Relaxed surfaces of SBa3Pd2 (Cmmm)

Miller indices refer to the conventional cell with roughly a = 4.7 Å, b = 18.8 Å, c = 4.4 Å. A slab's termination, or an adsorbate's site, needn't be the most stable one. Unless it was free, the lattice is the bulk crystal's, which may come from another functional.

A (010) slab (6 Ba, 4 Pd and 2 S atoms), relaxed in r2SCAN with the first 4 atoms held:
12
Lattice="4.4255 0 0 0 4.577 0 0 0 31.7662" pbc="T T F"
Ba 2.213 0 14.31
S 0 2.289 14.31
Ba 0 2.289 17.457
Pd 2.213 0 18.191
Ba 0 0 7.773
Pd 2.213 2.289 8.702
Pd 2.213 0 10.3
Ba 0 2.289 11.138
Pd 2.213 2.289 19.994
Ba 0 0 20.712
Ba 2.213 2.289 23.721
S 0 0 23.825
